Relaxed structures: Al0.8125Ga0.1875Sb/In0.0625Ga0.9375As0.3125Sb0.6875 on GaSb(001)

Each layer is strained to the substrate's lattice, and an alloy is one quasirandom cell.

A superlattice of the two layers (Al19As9Ga28InSb39), relaxed in r2SCAN:
96
Lattice="8.6394 0 0 0 8.6394 0 0 0 36.2663" pbc="T T T"
Al 0.024 4.44 0.718
Al 8.638 8.512 0.677
Ga 4.293 4.338 0.801
Al 4.324 8.619 0.755
Sb 2.142 4.347 2.328
Sb 6.492 4.351 2.284
Sb 2.142 8.612 2.278
Sb 6.5 8.603 2.287
Al 2.14 2.151 3.83
Al 6.499 2.161 3.817
Al 2.163 6.491 3.883
Ga 6.469 6.472 3.867
Sb 4.322 2.165 5.374
Sb 8.635 2.157 5.407
Sb 4.327 6.481 5.427
Sb 8.626 6.483 5.416
Al 4.324 0.016 6.96
Al 8.633 0.002 6.973
Ga 4.321 4.312 6.952
Al 8.635 4.318 6.963
Sb 2.164 0.004 8.523
Sb 6.472 0.007 8.526
Sb 2.168 4.317 8.513
Sb 6.469 4.316 8.515
Al 2.164 2.164 10.087
Al 6.471 2.162 10.081
Al 2.166 6.477 10.079
Al 6.47 6.48 10.074
Sb 8.631 2.157 11.635
Sb 4.322 6.481 11.647
Sb 8.634 6.485 11.631
Sb 4.324 2.16 11.652
Al 8.634 0.002 13.208
Ga 4.332 4.322 13.187
Al 8.619 4.321 13.18
Al 4.322 8.638 13.218
Sb 2.161 4.314 14.698
Sb 2.158 0.009 14.77
Sb 6.47 4.321 14.766
Sb 6.479 8.638 14.786
Al 2.167 2.198 16.302
Al 6.47 2.166 16.349
Al 2.155 6.445 16.269
Ga 6.481 6.473 16.326
Sb 0.016 6.455 17.848
Sb 4.3 6.453 17.833
Sb 0.021 2.188 17.87
Sb 4.296 2.193 17.899
Ga 0.103 8.634 19.35
Ga 4.212 8.611 19.344
Ga 0.006 4.329 19.446
Ga 4.314 4.358 19.464
As 2.148 4.345 20.81
As 6.494 4.351 20.809
As 2.165 8.62 20.769
Sb 6.47 8.627 20.751
Ga 2.173 2.151 22.091
Ga 6.463 2.246 22.151
Ga 6.548 6.418 22.243
Ga 2.107 6.495 22.185
Sb 0.011 2.085 23.594
As 0.017 6.554 23.582
Sb 4.308 2.177 23.678
Sb 4.317 6.46 23.734
In 0.014 4.417 25.125
Ga 0.002 8.535 25.098
Ga 4.324 0.021 25.226
Ga 4.309 4.291 25.265
Sb 6.52 0 26.722
Sb 2.125 8.638 26.718
Sb 2.205 4.305 26.814
Sb 6.438 4.31 26.82
Ga 2.063 2.144 28.324
Ga 6.588 2.132 28.346
Ga 2.174 6.484 28.258
Ga 6.465 6.503 28.284
Sb 4.308 2.141 29.798
As 0.023 2.166 29.776
Sb 0.017 6.477 29.765
Sb 4.302 6.493 29.807
Ga 0.088 0.096 31.185
Ga 0.011 4.233 31.229
Ga 4.316 4.323 31.328
Ga 4.21 8.632 31.326
As 2.126 4.307 32.63
As 6.519 4.313 32.63
As 2.108 0.011 32.666
Sb 6.511 0.013 32.665
Ga 2.142 2.177 33.985
Ga 2.057 6.458 34.01
Ga 6.492 2.275 34.056
Ga 6.6 6.376 34.072
Sb 4.303 2.191 35.53
Sb 4.314 6.446 35.477
As 0.023 6.451 35.506
Sb 0.013 2.179 35.554
